Relaxed structures: I41md NbAs(101) on Pnma YF3(010)

4 cells of NbAs(101) on 3 of YF3(010), with [1-3-1] along [101]; the film is strained by +3.0% and −4.6% in the plane and +1.2% along its normal. The learned potential PET-MAD placed the film on the substrate, for up to three pairs of terminations. DFT then relaxed up to 6 Å on each side of the interface, with the rest of the substrate held and the rest of the film rigid, and the same atoms of each slab alone.

The interface (32 As, 108 F, 32 Nb and 36 Y atoms), relaxed in r2SCAN+rVV10:
208
Lattice="4.3396 6.3697 0 -8.6792 6.3697 0 0 0 48" pbc="T T F"
F -0.599 1.006 6.92
F -1.571 4.191 6.92
F 2.769 4.191 6.92
F -4.939 7.376 6.92
F -0.599 7.376 6.92
F -1.571 10.561 6.92
F -3.891 3.318 8.144
F 0.448 3.318 8.144
F -6.954 6.501 8.144
F -2.614 6.501 8.144
F 1.725 6.501 8.144
F -3.891 9.688 8.144
Y -1.828 2.375 8.188
Y -4.68 5.559 8.187
Y -0.341 5.559 8.187
Y -6.168 8.745 8.188
Y -1.828 8.745 8.188
Y -4.68 11.929 8.187
F -0.55 1.052 9.504
F -1.62 4.237 9.506
F 2.72 4.237 9.506
F -4.889 7.422 9.504
F -0.55 7.422 9.504
F -1.62 10.607 9.506
F -2.689 2.14 10.339
F -3.819 5.327 10.339
F 0.52 5.327 10.339
F -7.028 8.51 10.339
F -2.689 8.51 10.339
F -3.819 11.697 10.339
Y 0.273 0.836 11.631
F -0.369 3.051 11.64
Y -2.446 4.021 11.631
Y 1.893 4.021 11.631
F -6.138 6.234 11.64
F -1.799 6.234 11.64
F 2.541 6.234 11.64
Y -4.067 7.206 11.631
Y 0.272 7.206 11.631
F -4.709 9.421 11.64
F -0.369 9.421 11.64
Y -2.447 10.391 11.631
F -2.68 2.127 12.919
F -3.829 5.311 12.919
F 0.511 5.311 12.919
F -7.02 8.496 12.919
F -2.68 8.496 12.919
F -3.829 11.681 12.919
F -0.511 1.058 13.782
F -1.659 4.243 13.782
F 2.68 4.243 13.782
F -4.85 7.428 13.782
F -0.511 7.428 13.782
F -1.659 10.613 13.782
Y -1.898 2.351 15.059
F -3.97 3.319 15.059
F 0.369 3.319 15.059
Y -4.611 5.535 15.059
Y -0.272 5.535 15.059
F -6.879 6.504 15.059
F -2.539 6.504 15.059
F 1.801 6.504 15.059
Y -6.238 8.72 15.059
Y -1.898 8.72 15.059
F -3.97 9.689 15.059
Y -4.611 11.905 15.059
F -0.511 1.058 16.337
F -1.659 4.243 16.337
F 2.68 4.243 16.337
F -4.85 7.428 16.337
F -0.511 7.428 16.337
F -1.659 10.613 16.337
F -2.68 2.127 17.199
F -3.829 5.311 17.199
F 0.511 5.311 17.199
F -7.02 8.496 17.199
F -2.68 8.496 17.199
F -3.829 11.681 17.199
Y 0.272 0.834 18.477
F -0.369 3.051 18.477
Y -2.441 4.019 18.477
Y 1.898 4.019 18.477
F -6.14 6.235 18.477
F -1.801 6.235 18.477
F 2.539 6.235 18.477
Y -4.068 7.204 18.477
Y 0.272 7.204 18.477
F -4.709 9.42 18.477
F -0.369 9.42 18.477
Y -2.441 10.389 18.477
F -2.68 2.127 19.754
F -3.829 5.311 19.754
F 0.511 5.311 19.754
F -7.02 8.496 19.754
F -2.68 8.496 19.754
F -3.829 11.681 19.754
F -0.511 1.058 20.617
F -1.659 4.243 20.617
F 2.68 4.243 20.617
F -4.85 7.428 20.617
F -0.511 7.428 20.617
F -1.659 10.613 20.617
F -3.978 9.704 21.849
Y -1.91 2.307 21.92
F -3.963 3.304 21.938
F 0.366 3.333 21.907
Y -0.282 5.504 21.905
Y -4.612 5.559 21.9
F -6.876 6.544 21.87
F -2.538 6.471 21.904
F 1.78 6.491 21.911
Y -6.237 8.742 21.904
Y -1.896 8.736 21.856
Y -4.591 11.909 21.907
F -4.844 7.466 23.141
F -1.692 10.675 23.084
F -0.468 1.074 23.166
F -1.693 4.154 23.223
F 2.697 4.261 23.202
F -0.577 7.366 23.17
F -2.736 8.539 23.896
F -3.753 11.712 23.993
F 0.466 5.318 24.148
F -3.87 5.36 24.14
F -7.05 8.61 24.087
F 1.703 8.249 24.184
F -0.305 9.462 24.816
F -6.038 6.462 25.193
Y -2.565 3.81 25.322
F 2.76 6.082 25.34
Y -0.109 7.203 25.34
Y -3.983 7.305 25.291
Y -2.31 10.481 25.257
Y 0.334 0.831 25.353
Y 1.948 4.059 25.381
F -1.962 6 25.444
F -4.612 9.453 25.41
F -0.457 3.017 25.489
F -2.062 8.396 26.173
F -3.518 11.811 26.507
F 0.696 5.406 26.725
F -6.926 8.503 26.71
F 0.818 8.534 26.748
F -5.209 4.689 26.837
As -2.413 4.415 28.247
As -1.339 1.07 28.311
As -3.825 7.456 28.364
As -4.935 10.6 28.516
Nb -4.958 5.207 28.882
Nb 1.43 5.399 28.867
Nb -6.28 8.473 28.859
Nb 0.663 8.542 29.003
Nb -0.719 3.107 29.766
Nb -8.307 6.28 29.79
Nb -1.791 6.371 29.751
Nb -2.948 9.477 29.753
As -4.874 3.577 30.801
As 1.618 3.626 30.783
As -5.936 6.776 30.773
As 0.565 6.793 30.821
As -0.576 1.374 31.698
As -1.675 4.588 31.665
As -2.762 7.757 31.7
As -3.832 10.924 31.717
Nb -2.948 2.431 32.222
Nb -4.056 5.61 32.217
Nb 2.465 5.607 32.23
Nb -5.138 8.791 32.212
Nb 0.257 3.398 33.045
Nb -7.323 6.576 33.044
Nb -0.823 6.58 33.05
Nb -1.901 9.762 33.054
As -3.917 3.896 34.172
As 2.592 3.896 34.172
As -5.002 7.081 34.172
As 1.507 7.081 34.172
As 0.368 1.662 35.005
As -0.717 4.847 35.005
As -1.801 8.032 35.005
As -2.886 11.216 35.005
Nb -2.005 2.704 35.577
Nb -3.09 5.889 35.577
Nb 3.419 5.889 35.577
Nb -4.175 9.074 35.577
Nb 1.204 3.667 36.414
Nb -6.39 6.852 36.414
Nb 0.119 6.852 36.414
Nb -0.966 10.037 36.414
As -2.965 4.148 37.483
As -4.05 7.333 37.483
As 2.46 7.333 37.483
As -5.135 10.518 37.483
As 1.272 1.939 38.424
As -6.322 5.124 38.424
As 0.188 5.124 38.424
As -0.897 8.309 38.424
Nb -1.123 2.963 38.888
Nb -2.208 6.148 38.888
Nb -3.293 9.333 38.888
Nb -4.378 12.518 38.888
Nb -4.237 4.012 39.651
Nb 2.272 4.012 39.651
Nb -5.322 7.197 39.651
Nb 1.187 7.197 39.651
As -2.412 2.893 41.055
As -3.496 6.078 41.055
As 3.013 6.078 41.055
As -4.581 9.263 41.055

The strained slab of I41md NbAs(101) alone (32 As and 32 Nb atoms), relaxed in r2SCAN+rVV10:
64
Lattice="4.3396 6.3697 0 -8.6792 6.3697 0 0 0 25.92" pbc="T T F"
As -2.61 4.243 6.619
As -3.695 7.428 6.619
As 2.814 7.428 6.619
As -4.78 10.613 6.619
Nb -4.936 5.285 7.236
Nb 1.573 5.285 7.236
Nb -6.021 8.469 7.236
Nb 0.488 8.47 7.236
Nb -0.72 3.085 7.986
Nb -8.315 6.27 7.986
Nb -1.805 6.27 7.986
Nb -2.89 9.455 7.986
As 1.626 3.543 9.088
As -5.968 6.728 9.088
As 0.541 6.728 9.088
As -0.544 9.913 9.088
As -0.588 1.338 9.936
As -1.673 4.522 9.936
As -2.757 7.707 9.936
As -3.842 10.892 9.936
Nb -2.967 2.38 10.478
Nb -4.052 5.565 10.478
Nb 2.458 5.565 10.478
Nb -5.136 8.75 10.478
Nb 0.251 3.348 11.313
Nb -7.343 6.533 11.313
Nb -0.834 6.533 11.313
Nb -1.919 9.718 11.313
As -3.926 3.852 12.435
As 2.583 3.852 12.435
As -5.011 7.037 12.435
As 1.499 7.037 12.435
As 0.36 1.617 13.268
As -0.725 4.802 13.268
As -1.81 7.987 13.268
As -2.895 11.172 13.268
Nb -2.014 2.66 13.84
Nb -3.099 5.844 13.84
Nb 3.41 5.844 13.84
Nb -4.184 9.029 13.84
Nb 1.195 3.622 14.677
Nb -6.399 6.807 14.677
Nb 0.11 6.807 14.677
Nb -0.975 9.992 14.677
As -2.974 4.104 15.746
As -4.059 7.288 15.746
As 2.451 7.288 15.746
As -5.144 10.473 15.746
As 1.264 1.895 16.687
As -6.331 5.08 16.687
As 0.179 5.08 16.687
As -0.906 8.264 16.687
Nb -1.132 2.919 17.151
Nb -2.217 6.104 17.151
Nb -3.302 9.289 17.151
Nb -4.387 12.473 17.151
Nb -4.246 3.968 17.914
Nb 2.263 3.968 17.914
Nb -5.331 7.153 17.914
Nb 1.179 7.153 17.914
As -2.42 2.849 19.318
As -3.505 6.033 19.318
As 3.004 6.033 19.318
As -4.59 9.218 19.318

The interface (32 As, 108 F, 32 Nb and 36 Y atoms), relaxed in r2SCAN+rVV10:
208
Lattice="4.3396 6.3697 0 -8.6792 6.3697 0 0 0 48" pbc="T T F"
F -0.599 1.006 7.169
F -1.571 4.191 7.169
F 2.769 4.191 7.169
F -4.939 7.376 7.169
F -0.599 7.376 7.169
F -1.571 10.561 7.169
Y -1.828 2.375 8.437
F -3.891 3.318 8.393
F 0.448 3.318 8.393
Y -4.68 5.559 8.436
Y -0.341 5.559 8.436
F -6.954 6.501 8.393
F -2.614 6.501 8.393
F 1.725 6.501 8.393
Y -6.168 8.745 8.437
Y -1.828 8.745 8.437
F -3.891 9.688 8.393
Y -4.68 11.929 8.436
F -0.55 1.052 9.753
F -1.62 4.237 9.755
F 2.72 4.237 9.755
F -4.889 7.422 9.753
F -0.55 7.422 9.753
F -1.62 10.607 9.755
F -2.689 2.14 10.588
F -3.819 5.327 10.588
F 0.52 5.327 10.588
F -7.028 8.51 10.588
F -2.689 8.51 10.588
F -3.819 11.697 10.588
Y 0.273 0.836 11.88
F -0.369 3.051 11.889
Y -2.446 4.021 11.88
Y 1.893 4.021 11.88
F -6.138 6.234 11.889
F -1.799 6.234 11.889
F 2.541 6.234 11.889
Y -4.067 7.206 11.88
Y 0.272 7.206 11.88
F -4.709 9.421 11.889
F -0.369 9.421 11.889
Y -2.447 10.391 11.88
F -2.68 2.127 13.168
F -3.829 5.311 13.168
F 0.511 5.311 13.168
F -7.02 8.496 13.168
F -2.68 8.496 13.168
F -3.829 11.681 13.168
F -0.511 1.058 14.031
F -1.659 4.243 14.031
F 2.68 4.243 14.031
F -4.85 7.428 14.031
F -0.511 7.428 14.031
F -1.659 10.613 14.031
Y -1.898 2.351 15.308
F -3.97 3.319 15.308
F 0.369 3.319 15.308
Y -4.611 5.535 15.308
Y -0.272 5.535 15.308
F -6.879 6.504 15.308
F -2.539 6.504 15.308
F 1.801 6.504 15.308
Y -6.238 8.72 15.308
Y -1.898 8.72 15.308
F -3.97 9.689 15.308
Y -4.611 11.905 15.308
F -0.511 1.058 16.586
F -1.659 4.243 16.586
F 2.68 4.243 16.586
F -4.85 7.428 16.586
F -0.511 7.428 16.586
F -1.659 10.613 16.586
F -2.68 2.127 17.448
F -3.829 5.311 17.448
F 0.511 5.311 17.448
F -7.02 8.496 17.448
F -2.68 8.496 17.448
F -3.829 11.681 17.448
Y 0.272 0.834 18.726
F -0.369 3.051 18.726
Y -2.441 4.019 18.726
Y 1.898 4.019 18.726
F -6.14 6.235 18.726
F -1.801 6.235 18.726
F 2.539 6.235 18.726
Y -4.068 7.204 18.726
Y 0.272 7.204 18.726
F -4.709 9.42 18.726
F -0.369 9.42 18.726
Y -2.441 10.389 18.726
F -2.68 2.127 20.003
F -3.829 5.311 20.003
F 0.511 5.311 20.003
F -7.02 8.496 20.003
F -2.68 8.496 20.003
F -3.829 11.681 20.003
F -0.511 1.058 20.866
F -1.659 4.243 20.866
F 2.68 4.243 20.866
F -4.85 7.428 20.866
F -0.511 7.428 20.866
F -1.659 10.613 20.866
Y -1.909 2.358 22.147
F -3.988 3.316 22.127
F 0.383 3.333 22.113
Y -4.642 5.524 22.121
F -6.889 6.525 22.097
F -2.566 6.489 22.132
F 1.794 6.514 22.146
Y -1.896 8.697 22.141
Y -4.61 11.932 22.123
Y -0.266 5.517 22.161
Y -6.235 8.738 22.155
F -3.977 9.676 22.153
F -0.518 1.105 23.425
F 2.724 4.297 23.421
F -0.541 7.359 23.441
F -1.69 10.575 23.439
F -1.639 4.212 23.452
F -4.946 7.347 23.459
F -2.83 2.158 24.244
F -3.841 5.26 24.244
F -2.713 8.394 24.23
F -3.762 11.77 24.207
F 0.573 5.271 24.323
F -7.082 8.616 24.273
F -4.738 9.276 25.377
F 2.537 6.496 25.529
Y -4.072 7.084 25.542
Y -2.627 10.287 25.538
Y 0.336 0.913 25.568
Y -2.575 3.941 25.574
Y 2.127 4.191 25.607
F -1.758 6.133 25.626
Y 0.262 7.16 25.593
F -0.57 9.391 25.608
F -0.603 2.944 25.731
F -6.233 6.19 25.804
F -4.344 11.461 26.544
F -3.824 5.307 26.829
F -2.881 8.42 26.77
F -6.974 8.754 26.768
F -2.958 2.199 26.89
F 0.727 5.374 26.897
As -8.102 7.026 28.878
As -2.55 10.475 28.932
As -0.437 3.001 29.025
As -1.439 7.112 28.985
As 2.803 4.98 29.724
As -4.707 8.148 29.679
As -3.659 4.953 29.87
As 1.706 8.154 29.864
Nb -0.648 9.211 30.345
Nb 1.689 2.827 30.446
Nb 0.458 6.001 30.368
Nb -6.019 6.078 30.381
Nb -2.823 7.011 31.145
Nb -3.907 10.191 31.104
Nb -0.665 0.656 31.152
Nb -1.795 3.844 31.244
As 0.583 4.322 32.311
As -7.015 7.463 32.329
As -0.496 7.497 32.299
As -1.596 10.67 32.299
As -3.811 8.46 33.13
As -4.898 11.637 33.12
As -1.642 2.088 33.164
As -2.737 5.291 33.174
Nb -4.015 3.14 33.699
Nb -5.118 6.315 33.71
Nb 1.408 6.318 33.707
Nb -6.199 9.5 33.698
Nb 0.283 0.914 34.539
Nb -0.802 4.099 34.539
Nb -1.887 7.283 34.539
Nb -2.972 10.468 34.539
As -4.987 4.602 35.66
As 1.523 4.602 35.66
As -6.072 7.787 35.66
As 0.437 7.787 35.66
As -0.631 2.402 36.503
As -1.716 5.587 36.503
As -2.801 8.772 36.503
As -3.886 11.957 36.503
Nb -3.019 3.435 36.972
Nb -4.104 6.619 36.972
Nb 2.405 6.619 36.972
Nb -5.189 9.804 36.972
Nb 0.168 4.392 37.946
Nb -7.426 7.577 37.946
Nb -0.917 7.576 37.946
Nb -2.002 10.761 37.946
As -3.947 4.89 38.846
As 2.563 4.89 38.846
As -5.032 8.075 38.846
As 1.478 8.075 38.846
As 0.277 2.682 40.025
As -7.317 5.867 40.025
As -0.808 5.867 40.025
As -1.893 9.052 40.025
Nb -2.229 3.67 40.34
Nb -3.314 6.855 40.34
Nb 3.196 6.855 40.34
Nb -4.399 10.04 40.34
Nb -5.071 4.828 41.044
Nb 1.439 4.828 41.044
Nb -6.155 8.013 41.044
Nb 0.354 8.013 41.044

The strained slab of I41md NbAs(101) alone (32 As and 32 Nb atoms), relaxed in r2SCAN+rVV10:
64
Lattice="4.3396 6.3697 0 -8.6792 6.3697 0 0 0 25.6" pbc="T T F"
As -0.538 3.926 6.76
As -8.132 7.116 6.76
As -1.62 7.109 6.761
As -2.705 10.298 6.761
As -3.743 4.906 7.593
As 2.766 4.907 7.592
As -4.828 8.091 7.593
As 1.681 8.091 7.593
Nb 1.472 2.763 8.161
Nb -6.123 5.948 8.159
Nb 0.387 5.947 8.16
Nb -0.699 9.132 8.159
Nb -0.741 0.567 8.976
Nb -1.826 3.752 8.977
Nb -2.911 6.937 8.976
Nb -3.995 10.122 8.975
As 0.507 4.24 10.112
As -7.087 7.425 10.112
As -0.578 7.425 10.111
As -1.662 10.61 10.111
As -1.71 2.015 10.963
As -2.795 5.2 10.963
As -3.88 8.385 10.963
As -4.965 11.57 10.963
Nb -4.095 3.059 11.522
Nb -5.18 6.244 11.522
Nb 1.329 6.244 11.522
Nb -6.265 9.429 11.522
Nb 0.21 0.837 12.353
Nb -0.875 4.022 12.353
Nb -1.96 7.207 12.353
Nb -3.045 10.392 12.353
As -5.059 4.526 13.473
As 1.45 4.526 13.473
As -6.144 7.71 13.473
As 0.365 7.71 13.473
As -0.704 2.326 14.317
As -1.789 5.511 14.317
As -2.873 8.695 14.317
As -3.958 11.88 14.317
Nb -3.092 3.358 14.786
Nb -4.177 6.543 14.786
Nb 2.333 6.543 14.786
Nb -5.262 9.728 14.786
Nb 0.096 4.315 15.759
Nb -7.499 7.5 15.759
Nb -0.989 7.5 15.759
Nb -2.074 10.685 15.759
As -4.019 4.814 16.66
As 2.49 4.814 16.66
As -5.104 7.999 16.66
As 1.405 7.999 16.66
As 0.204 2.605 17.839
As -7.39 5.79 17.839
As -0.88 5.79 17.839
As -1.965 8.975 17.839
Nb -2.301 3.594 18.154
Nb -3.386 6.779 18.154
Nb 3.123 6.779 18.154
Nb -4.471 9.964 18.154
Nb -5.143 4.752 18.858
Nb 1.366 4.752 18.858
Nb -6.228 7.936 18.858
Nb 0.281 7.936 18.858
